Relaxed crystal structures

LaMn2B2 (I4/mmm), relaxed in r2SCAN:
{"group": "I4/mmm", "cell": {"a": 3.682, "c": 10.732}, "sites": [["La", "2a", 0, 0, 0], ["Mn", "4d", 0, 0.5, 0.25], ["B", "4e", 0, 0, 0.3408]]}

CaMn2C2 (I4/mmm), relaxed in r2SCAN:
{"group": "I4/mmm", "cell": {"a": 3.439, "c": 10.521}, "sites": [["Ca", "2a", 0, 0, 0], ["Mn", "4d", 0, 0.5, 0.25], ["C", "4e", 0, 0, 0.3433]]}

ThMn2B2 (I4/mmm), relaxed in r2SCAN:
{"group": "I4/mmm", "cell": {"a": 3.672, "c": 10.118}, "sites": [["Th", "2a", 0, 0, 0], ["Mn", "4d", 0, 0.5, 0.25], ["B", "4e", 0, 0, 0.3495]]}

Mn2BC2 (I4/mmm), relaxed in r2SCAN:
{"group": "I4/mmm", "cell": {"a": 3.919, "c": 8.542}, "sites": [["B", "2a", 0, 0, 0], ["Mn", "4d", 0, 0.5, 0.25], ["C", "4e", 0, 0, 0.1691]]}

LaMn2Be2 (I4/mmm), relaxed in r2SCAN:
{"group": "I4/mmm", "cell": {"a": 4.239, "c": 9.597}, "sites": [["La", "2a", 0, 0, 0], ["Mn", "4d", 0, 0.5, 0.25], ["Be", "4e", 0, 0, 0.3781]]}

CaMn2Ga2 (C2/m), relaxed in r2SCAN:
{"group": "C2/m", "cell": {"a": 12.178, "b": 4.307, "c": 3.822, "beta": 106.86}, "sites": [["Ca", "2a", 0, 0, 0], ["Mn", "4i", 0.239, 0, 0.7567], ["Ga", "4i", 0.3899, 0, 0.4046]]}

Mn2Be2Al (I4/mmm), relaxed in r2SCAN:
{"group": "I4/mmm", "cell": {"a": 2.849, "c": 15.247}, "sites": [["Al", "2a", 0, 0, 0], ["Be", "4d", 0, 0.5, 0.25], ["Mn", "4e", 0, 0, 0.3823]]}

CaMn2B2 (I4/mmm), relaxed in r2SCAN:
{"group": "I4/mmm", "cell": {"a": 3.674, "c": 10.269}, "sites": [["Ca", "2a", 0, 0, 0], ["Mn", "4d", 0, 0.5, 0.25], ["B", "4e", 0, 0, 0.3369]]}

LiMn2C2 (I4/mmm), relaxed in r2SCAN:
{"group": "I4/mmm", "cell": {"a": 3.514, "c": 9.466}, "sites": [["Li", "2a", 0, 0, 0], ["Mn", "4d", 0, 0.5, 0.25], ["C", "4e", 0, 0, 0.329]]}
